Relaxed surfaces of LaIrFe3Sb12 (R-3)

Miller indices refer to the conventional cell with roughly a = 13.0 Å, c = 7.9 Å. A slab's termination, or an adsorbate's site, needn't be the most stable one. Unless it was free, the lattice is the bulk crystal's, which may come from another functional.

A (02-21) slab (9 Fe, 3 Ir, 3 La and 36 Sb atoms), relaxed in r2SCAN with the first 17 atoms held:
51
Lattice="9.1842 0 0 -0.0108 9.1842 0 0 0 28.0293" pbc="T T F"
Sb 6.106 0.002 12.448
Sb 4.654 3.136 12.426
Sb 3.111 9.115 12.412
Sb 4.587 6.08 12.473
Ir 2.291 2.293 13.254
Fe 6.883 2.293 13.254
Fe 2.285 6.885 13.254
Fe 6.877 6.885 13.254
Sb 9.168 7.691 14.035
Sb 9.112 1.45 14.082
Sb 7.66 4.585 14.06
Sb 1.459 4.655 14.096
Sb 3.088 7.664 15.547
Sb 6.032 7.711 15.483
Sb 3.131 1.463 15.617
Sb 6.075 1.51 15.554
La 4.581 4.587 15.55
Sb 7.719 4.525 7.908
Sb 0.016 1.44 8.025
Sb 1.537 4.592 7.967
Sb 0.078 7.781 7.954
Fe 2.227 2.338 8.76
Fe 6.989 2.34 8.778
Fe 2.224 6.84 8.778
Ir 6.983 6.854 8.788
Sb 3.092 0.001 9.341
Sb 6.073 0.062 9.366
Sb 4.602 3.126 9.374
Sb 4.549 6.026 9.419
Sb 1.447 3.14 10.926
Sb 7.697 3.083 10.997
Sb 1.5 6.092 10.999
La 9.169 9.171 11.026
Sb 7.733 6.038 11.071
Sb 9.161 1.523 17.038
Sb 0.034 7.688 16.99
Sb 7.712 4.524 17.084
Sb 1.485 4.583 17.149
Fe 2.29 2.263 17.916
Fe 6.854 2.298 17.854
Fe 2.27 6.9 17.913
Ir 6.863 6.883 17.861
Sb 4.58 3.154 18.499
Sb 3.119 9.166 18.512
Sb 4.51 5.944 18.604
Sb 5.99 0.052 18.845
La 9.031 9.162 19.818
Sb 1.455 3.078 20.218
Sb 7.655 3.086 20.18
Sb 1.428 6.075 20.217
Sb 7.636 6.062 20.298

A (11-20) slab (6 Fe, 2 Ir, 2 La and 24 Sb atoms), relaxed in r2SCAN with the first 12 atoms held:
34
Lattice="7.9444 0 0 2.6481 7.5033 0 0 0 27.6382" pbc="T T F"
Fe 3.972 0 12.139
Ir 1.324 3.752 12.139
La 5.296 3.752 12.139
Sb 7.898 1.766 13.215
Sb 4.383 6.875 13.191
Sb 7.898 5.676 13.32
Sb 4.383 1.279 14.318
Sb 2.695 3.691 14.396
Fe 6.62 1.876 15.388
Sb 6.209 4.403 15.37
Fe 3.972 5.627 15.388
Sb 9.68 6.852 15.406
Sb 1.842 5.128 7.842
Sb 8.091 7.501 7.878
Sb 0.811 0.579 8.9
Sb 4.58 3.247 8.998
Fe 6.629 1.851 9.061
Fe 3.976 5.649 9.058
Sb 7.968 3.848 9.806
Sb 6.276 6.258 9.901
Sb 2.716 1.854 10.852
Sb 6.186 0.593 11.106
Sb 2.659 5.738 11.09
Sb 2.612 0.058 16.325
Sb 0.899 2.508 16.399
Sb 5.363 1.992 17.603
Sb 3.603 4.398 17.631
Sb 8.001 5.611 17.633
La 0.096 0.07 18.386
Fe 1.296 3.607 18.549
Ir 3.814 0.033 18.576
Sb 2.699 2.038 19.701
Sb 7.063 3.165 19.763
Sb 5.254 5.567 19.834

A (10-11) slab (6 Fe, 2 Ir, 2 La and 24 Sb atoms), relaxed in r2SCAN with the first 12 atoms held:
34
Lattice="7.9569 0 0 -2.6565 7.5004 0 0 0 27.5819" pbc="T T F"
Ir 1.334 1.888 12.187
Sb 1.733 4.5 12.177
Fe 3.985 5.639 12.187
Sb -1.721 6.777 12.196
Sb 5.328 0.056 13.26
Sb 6.963 2.505 13.271
Sb -0.008 5.649 14.31
Sb 4.395 4.397 14.376
Sb 2.693 1.946 14.452
La 0.012 0.018 15.432
Fe 3.991 0.018 15.432
Fe -1.316 3.768 15.432
Sb 1.8 0.6 7.8
Sb 5.335 5.632 7.814
Sb 5.346 1.851 7.96
Fe 3.985 0.147 9.009
Fe 6.484 3.719 9.012
La 2.717 3.711 9.226
Sb 0.01 1.805 9.872
Sb 0.007 5.631 9.869
Sb 3.616 6.864 9.948
Sb 3.668 1.249 11.155
Sb 5.316 3.727 11.166
Sb 2.584 5.592 16.381
Sb 0.905 3.166 16.459
Sb 5.342 1.879 16.651
Sb -1.593 4.996 17.65
Sb 0.051 7.433 17.666
Fe 1.344 1.915 18.498
Ir 3.966 5.634 18.493
Sb 7.205 0.649 18.573
Sb 3.484 3.096 18.676
Sb 0.154 3.784 19.714
Sb 1.746 6.214 19.772

A (4-3-11) slab (12 Fe, 4 Ir, 4 La and 48 Sb atoms), relaxed in r2SCAN with the first 23 atoms held:
68
Lattice="9.1842 0 0 -4.5705 14.5164 0 0 0 27.3932" pbc="T T F"
Sb 0.083 12.134 11.641
Sb 6.116 7.298 11.717
Sb 0.005 2.449 11.767
Sb 3.133 7.354 11.773
Ir -2.28 11.615 12.702
Fe 2.312 11.615 12.702
Sb 6.062 1.358 13.631
Sb 0.006 6.264 13.636
Sb 3.079 1.415 13.686
Sb 4.541 11.095 13.763
Sb 3.109 4.837 14.139
Sb 6.053 4.883 14.074
La 0 0 14.154
Fe -2.285 7.258 14.154
Fe 2.307 7.258 14.154
Sb -1.44 9.634 14.235
Sb 1.505 9.679 14.17
Sb 0.072 3.422 14.546
Sb 1.535 13.102 14.622
Sb 4.608 8.253 14.672
Sb -1.448 13.158 14.678
Fe 2.301 2.902 15.607
Ir 6.894 2.902 15.607
Sb 1.474 4.334 7.699
Sb 7.691 4.39 7.797
Sb 4.601 9.199 7.941
Sb 1.41 7.819 8.322
Sb -1.429 7.774 8.441
Sb -3.135 12.488 8.406
Sb 3.153 12.506 8.426
Fe -2.311 10.109 8.474
Fe 2.335 10.126 8.487
La 4.592 3.199 8.595
Sb 4.665 6.364 8.585
Sb 1.49 1.526 8.784
Sb 7.7 1.511 8.799
Sb 0.008 10.897 8.856
Ir 2.308 5.805 9.782
Fe 6.905 5.818 9.793
Sb -0.051 5.254 10.792
Sb -3.134 10.073 10.77
Sb 3.106 10.147 10.822
Sb 4.591 0.498 10.88
Sb -3.117 13.581 11.128
Fe 2.318 1.45 11.2
Fe 6.875 1.446 11.199
Sb 3.125 13.534 11.193
Sb 6.134 3.896 11.287
Sb 3.109 3.851 11.351
La 0.028 8.629 11.378
Sb 1.458 7.067 16.524
Sb -1.499 7.135 16.578
Sb 4.616 12.114 16.685
Sb 4.533 2.386 16.774
La 4.582 5.742 16.864
Fe 2.293 13.129 16.935
Sb 1.441 0.936 16.988
Sb 1.453 10.764 17.004
Fe -2.243 13.128 16.962
Sb 7.796 0.893 17.094
Sb -1.459 10.712 17.077
Sb 0.03 14.062 17.481
Sb 1.512 4.272 17.64
Sb 4.655 9.163 17.552
Sb 7.705 4.353 17.71
Fe -2.192 8.703 18.306
Ir 2.2 8.695 18.304
Sb -0.071 8.641 19.394

A (12-32) slab (24 Fe, 8 Ir, 8 La and 96 Sb atoms), relaxed in r2SCAN:
136
Lattice="9.1842 0 0 0.0216 29.0534 0 0 0 27.2531" pbc="T T F"
Fe 6.904 26.108 8.073
Fe 2.345 26.199 8.053
Sb 3.125 7.213 8.727
Sb 6.133 7.214 8.694
Sb 1.521 21.772 8.661
Sb 7.676 21.775 8.675
Sb 0.086 2.471 8.781
Sb 0.506 12.185 8.765
Sb 4.592 17.03 8.789
Sb 4.629 26.596 8.805
Sb 6.098 13.672 9.205
Sb 7.772 28.077 9.231
Sb 1.527 28.182 9.239
Sb 5.996 3.898 9.33
Sb 3.032 13.597 9.309
Sb 1.337 18.483 9.33
Ir 6.946 1.5 9.431
Sb 3.183 3.814 9.419
Fe 6.766 16.047 9.413
Sb 7.723 18.358 9.382
Fe 2.262 1.514 9.451
Ir 2.272 16.085 9.46
La 0.072 8.602 9.55
Sb 6.125 10.093 9.551
La 4.58 23.121 9.555
Sb 4.544 0.476 9.655
Sb 9.062 15.011 9.655
Sb 4.58 19.797 9.688
Sb 1.494 24.592 9.662
Sb 0.02 5.204 9.798
Sb 3.161 10.009 9.77
Sb 7.68 24.559 9.78
Fe 2.301 5.805 10.718
Fe 6.929 5.803 10.711
Fe 2.302 20.383 10.689
Fe 6.882 20.372 10.674
Sb 0.149 11.27 11.552
Sb 9.189 20.862 11.64
Sb 4.694 25.75 11.642
Sb 4.618 6.31 11.66
Sb 1.519 1.508 11.783
Sb 7.763 1.504 11.841
Sb 3.145 16.042 11.847
Sb 6.082 16.014 11.754
Sb 6.083 12.689 12.022
Ir 6.944 10.167 12.067
Sb 3.126 12.621 12.094
Sb 7.735 27.138 12.08
Sb 1.502 27.218 12.077
Sb 1.567 7.717 12.228
Sb 7.735 7.654 12.212
Fe 2.352 10.142 12.164
Sb 3.124 22.179 12.244
Sb 6.138 22.251 12.21
Ir 2.324 24.683 12.169
Fe 6.921 24.671 12.177
La 4.619 2.899 12.311
La 9.194 17.421 12.308
Sb 9.188 14.084 12.54
Sb 4.625 28.594 12.533
Sb 1.468 4.306 12.635
Sb 6.057 18.847 12.563
Sb 3.099 18.867 12.641
Sb 7.686 4.319 12.681
Sb 4.589 9.102 12.65
Sb 9.153 23.613 12.745
Fe 2.317 -0.001 13.64
Fe 2.306 14.522 13.633
Fe 6.9 14.515 13.613
Fe 6.933 29.045 13.62
Sb 0.086 19.953 14.508
Sb 4.627 5.411 14.603
Sb 1.53 10.194 14.572
Sb 7.748 10.207 14.618
Sb 6.139 24.699 14.612
Sb 0.029 0.429 14.714
Sb 4.613 14.972 14.72
Sb 3.181 24.719 14.69
La 4.597 11.614 14.943
La 0.044 26.146 14.945
Sb 7.649 6.796 15.025
Sb 1.482 6.859 15.041
Sb 3.1 21.315 15.043
Sb 6.115 21.388 15.009
Fe 6.864 4.371 15.09
Fe 2.317 18.895 15.076
Ir 6.914 18.883 15.084
Sb 3.133 1.824 15.231
Sb 6.091 1.892 15.159
Ir 2.273 4.346 15.187
Sb 7.736 16.348 15.176
Sb 1.503 16.429 15.173
Sb 1.454 13.009 15.413
Sb 6.093 27.525 15.407
Sb 7.697 13.005 15.47
Sb 3.156 27.552 15.499
Sb 4.598 8.203 15.593
Sb 4.544 17.816 15.611
Sb 0.049 22.705 15.614
Sb 9.067 3.243 15.701
Fe 2.288 8.71 16.542
Fe 6.915 8.708 16.535
Fe 2.356 23.195 16.579
Fe 6.936 23.184 16.564
Sb 6.056 4.504 17.483
Sb 0.013 9.309 17.455
Sb 1.559 19.007 17.473
Sb 4.673 14.037 17.598
Sb 7.744 18.974 17.591
Sb 4.658 23.769 17.565
Sb 0.176 28.556 17.599
Sb 3.092 4.42 17.702
La 9.145 5.911 17.703
La 4.658 20.445 17.698
Sb 6.033 10.699 17.834
Ir 2.27 13.013 17.822
Fe 6.954 12.999 17.802
Fe 2.472 27.52 17.84
Ir 6.967 27.482 17.793
Sb 6.184 0.916 17.945
Sb 3.221 10.615 17.923
Sb 7.902 25.084 17.923
Sb 1.515 25.209 17.871
Sb 3.119 0.841 18.048
Sb 7.712 15.385 18.014
Sb 1.466 15.49 18.022
Sb 4.609 16.97 18.448
Sb 8.711 2.328 18.488
Sb 6.092 7.3 18.526
Sb 9.13 12.042 18.472
Sb 4.647 26.537 18.464
Sb 3.084 7.299 18.559
Sb 1.562 21.792 18.578
Sb 7.717 21.794 18.592
Fe 6.893 17.368 19.2
Fe 2.334 17.459 19.18

A (4-3-11) slab (24 Fe, 8 Ir, 8 La and 96 Sb atoms), relaxed in r2SCAN:
136
Lattice="9.1842 0 0 0.0432 29.0329 0 0 0 27.2613" pbc="T T F"
Ir 2.299 26.131 8.084
Fe 6.912 26.121 8.059
Sb 6.082 1.4 8.6
Sb 1.482 15.956 8.649
Sb 3.087 1.507 8.678
Sb 7.69 16.001 8.737
Sb 4.045 11.089 8.788
Sb 0.087 6.254 8.882
Sb 4.627 20.761 8.877
Sb 9.143 25.641 8.867
Sb 6.125 24.091 9.216
Sb 6.051 4.952 9.308
Sb 1.607 9.515 9.343
Sb 7.763 9.586 9.271
Sb 1.433 19.445 9.292
Sb 3.177 24.063 9.259
Sb 3.226 4.85 9.419
Fe 7.041 7.222 9.408
Sb 7.779 19.401 9.413
Fe 2.386 21.71 9.428
Fe 6.87 21.702 9.406
La 0.021 0.164 9.511
Sb 0.103 3.39 9.473
Fe 2.337 7.139 9.451
La 4.542 14.679 9.506
Sb 4.686 17.92 9.52
Sb 4.67 8.186 9.64
Sb 0.035 22.664 9.641
Sb 7.658 13.117 9.712
Sb 1.482 13.211 9.776
Sb 3.156 27.733 9.81
Sb 6.174 27.69 9.768
Fe 2.328 2.868 10.715
Ir 6.92 2.865 10.674
Ir 2.326 17.413 10.729
Fe 6.922 17.423 10.729
Sb 4.54 12.011 11.571
Sb 4.558 2.35 11.709
Sb 1.484 7.123 11.737
Sb 9.147 16.872 11.734
Sb 6.076 21.646 11.715
Sb 0.04 26.58 11.671
Sb 7.729 7.232 11.768
Sb 3.136 21.719 11.777
Sb 6.088 25.179 12.014
Sb 7.695 10.613 12.078
Sb 1.468 10.663 12.066
Fe 6.873 13.045 12.1
Sb 3.136 25.132 12.073
Sb 1.538 0.974 12.227
Fe 2.288 13.077 12.172
Sb 6.128 15.481 12.188
Fe 2.341 27.591 12.174
Fe 6.935 27.59 12.17
Sb 7.716 0.93 12.273
La 4.63 5.821 12.334
Sb 3.121 15.452 12.298
La 0.07 20.262 12.318
Sb 4.676 9.177 12.497
Sb 0.101 23.694 12.481
Sb 1.509 4.35 12.637
Sb 9.174 14.064 12.617
Sb 7.74 4.415 12.677
Sb 3.179 18.935 12.733
Sb 6.124 18.884 12.656
Sb 4.645 28.602 12.724
Ir 2.319 8.701 13.647
Fe 6.906 8.707 13.633
Fe 2.333 23.221 13.629
Ir 6.919 23.227 13.615
Sb 4.593 3.326 14.537
Sb 6.059 12.993 14.528
Sb 3.114 13.044 14.605
Sb 0.064 17.864 14.645
Sb 1.499 27.513 14.585
Sb 7.729 27.578 14.625
Sb 9.137 8.234 14.78
Sb 4.562 22.751 14.765
La 9.169 11.666 14.944
La 4.608 26.107 14.927
Sb 7.657 1.921 15.034
Sb 1.479 1.965 14.988
Sb 6.117 16.476 14.963
Fe 2.303 4.338 15.092
Fe 6.897 4.337 15.087
Sb 3.111 16.447 15.074
Fe 6.95 18.851 15.089
Sb 3.151 6.749 15.248
Sb 6.103 6.796 15.188
Fe 2.366 18.883 15.162
Sb 1.543 21.315 15.184
Sb 7.77 21.265 15.195
Sb 6.102 10.209 15.484
Sb 3.162 10.282 15.546
Sb 0.092 15.056 15.528
Sb 1.509 24.696 15.493
Sb 7.754 24.805 15.524
Sb 4.637 0.545 15.552
Sb 0.014 5.348 15.591
Sb 4.699 19.917 15.69
Fe 6.867 0.027 16.547
Fe 2.316 14.505 16.532
Ir 6.912 14.515 16.532
Ir 2.275 0.03 16.587
Sb 3.065 4.238 17.494
Sb 6.082 4.195 17.452
Sb 7.756 18.717 17.485
Sb 1.58 18.811 17.549
Sb 0.019 9.264 17.621
Sb 4.568 23.742 17.622
Sb 4.552 14.008 17.741
La 9.174 2.731 17.75
Fe 6.853 10.218 17.833
Sb 1.459 12.527 17.848
La 4.696 17.249 17.756
Fe 6.901 24.789 17.81
Sb 6.012 27.078 17.842
Sb 9.135 28.538 17.788
Fe 2.368 10.226 17.855
Sb 7.631 22.413 17.919
Fe 2.198 24.706 17.854
Sb 3.113 7.837 18.045
Sb 6.061 7.865 18.002
Sb 7.806 12.483 17.969
Sb 1.476 22.342 17.99
Sb 3.187 26.976 17.953
Sb 0.095 6.287 18.394
Sb 4.611 11.167 18.384
Sb 9.151 25.674 18.379
Sb 1.548 15.927 18.524
Sb 5.194 20.839 18.473
Sb 6.108 1.388 18.583
Sb 7.757 15.972 18.613
Sb 3.113 1.495 18.661
Fe 2.327 5.806 19.203
Ir 6.939 5.797 19.177

A (13-41) slab (24 Fe, 8 Ir, 8 La and 96 Sb atoms), relaxed in r2SCAN:
136
Lattice="9.1842 0 0 -0.0432 29.0329 0 0 0 27.3643" pbc="T T F"
Sb 1.612 23.79 7.943
Sb 7.54 23.775 7.933
Sb 6.231 28.778 7.93
Sb 2.749 28.62 7.958
Sb 1.475 2.378 8.117
Fe 2.153 26.171 8.136
Sb 7.695 2.464 8.228
Sb 5.919 17.418 8.24
Ir 6.924 26.252 8.163
Sb 3.189 17.497 8.347
Sb 4.489 25.659 8.839
Sb 4.585 6.302 8.895
Sb 9.16 11.184 8.945
Sb -0.03 20.791 8.946
Fe 2.331 7.294 9.425
Fe 6.855 7.261 9.405
Fe 2.181 21.9 9.409
Fe 6.952 21.923 9.427
Sb -0.007 8.329 9.602
La 4.64 14.564 9.714
Sb 4.564 22.807 9.659
La 9.094 28.85 9.72
Sb 4.657 3.59 9.788
Sb 0.029 18.134 9.923
Sb 2.903 11.608 10.194
Sb 6.256 11.626 10.204
Sb 7.734 14.85 10.545
Sb 1.477 26.067 10.479
Sb 1.473 5.346 10.639
Sb 7.667 5.274 10.621
Sb 3.075 19.85 10.644
Sb 7.685 26.04 10.559
Sb 3.126 0.324 10.735
Sb 6.053 0.422 10.746
Ir 2.286 2.819 10.663
Fe 6.871 2.842 10.693
Fe 2.25 17.37 10.739
Sb 6.033 19.918 10.674
Ir 6.858 17.392 10.751
Sb 1.4 15.046 10.908
Sb 6.023 8.815 11.112
Sb 3.097 8.797 11.222
Sb 1.433 23.286 11.269
Sb 7.66 23.254 11.351
Sb 9.158 12.049 11.724
Sb 4.556 26.543 11.733
Sb 9.11 2.356 11.755
Sb 4.498 16.951 11.829
Fe 2.283 13.077 12.19
Fe 6.848 13.053 12.238
La 4.605 5.878 12.34
Fe 6.841 27.566 12.348
La 0.008 20.45 12.358
Fe 2.246 27.563 12.35
Sb 0.044 9.202 12.489
Sb 4.62 23.716 12.579
Sb 4.567 14.039 12.778
Sb 9.129 28.571 12.885
Sb 3.132 2.854 13.204
Sb 6.068 2.862 13.154
Sb 1.442 17.394 13.252
Sb 7.705 17.369 13.253
Sb 7.711 6.19 13.468
Sb 1.509 6.266 13.481
Fe 2.279 8.718 13.61
Ir 6.86 8.712 13.601
Sb 3.118 20.705 13.623
Sb 6.073 20.767 13.634
Sb 3.057 11.161 13.731
Sb 6.013 11.223 13.741
Ir 2.27 23.216 13.763
Fe 6.851 23.21 13.754
Sb 1.419 25.738 13.896
Sb 7.621 25.662 13.883
Sb 7.689 14.534 14.112
Sb 1.425 14.559 14.111
Sb 3.106 0.033 14.21
Sb 6.041 0.041 14.16
Sb 0.002 3.357 14.479
Sb 4.563 17.889 14.587
Sb 4.51 8.212 14.785
Sb 9.086 22.726 14.876
Fe 2.289 4.362 15.017
Fe 6.885 4.365 15.014
La 9.122 11.478 15.006
La 4.526 26.05 15.025
Fe 2.282 18.875 15.127
Fe 6.847 18.851 15.175
Sb 4.632 14.977 15.535
Sb 0.063 0.54 15.609
Sb 4.574 5.385 15.631
Sb -0.027 19.879 15.64
Sb 1.47 8.674 16.013
Sb 7.698 8.642 16.095
Sb 6.033 23.131 16.143
Sb 3.107 23.113 16.253
Sb 7.73 16.882 16.456
Sb 3.121 2.473 16.618
Sb 6.048 2.571 16.629
Ir 2.273 14.536 16.614
Fe 6.881 14.558 16.626
Fe 2.302 0.053 16.671
Ir 6.887 0.076 16.701
Sb 3.097 12.01 16.69
Sb 6.056 12.078 16.72
Sb 7.657 26.582 16.725
Sb 1.463 26.654 16.744
Sb 1.445 5.888 16.805
Sb 1.396 17.078 16.819
Sb 7.653 5.861 16.885
Sb 2.874 20.302 17.16
Sb 6.227 20.32 17.171
Sb 9.101 13.794 17.442
La 0.036 3.078 17.645
Sb 4.473 28.338 17.576
Sb 4.567 9.121 17.705
La 4.49 17.363 17.65
Sb 9.138 23.599 17.763
Fe 2.178 10.005 17.937
Fe 6.799 24.634 17.94
Fe 6.949 10.028 17.955
Fe 2.276 24.666 17.96
Sb 9.16 11.137 18.418
Sb -0.03 20.744 18.42
Sb 4.641 6.269 18.525
Sb 4.545 25.626 18.469
Sb 5.942 14.431 19.018
Sb 1.478 0.431 19.136
Sb 3.211 14.51 19.124
Sb 7.698 0.517 19.247
Ir 2.206 5.676 19.202
Fe 6.978 5.757 19.229
Sb 2.899 3.15 19.434
Sb 6.381 3.308 19.407
Sb 7.519 8.138 19.421
Sb 1.59 8.153 19.431
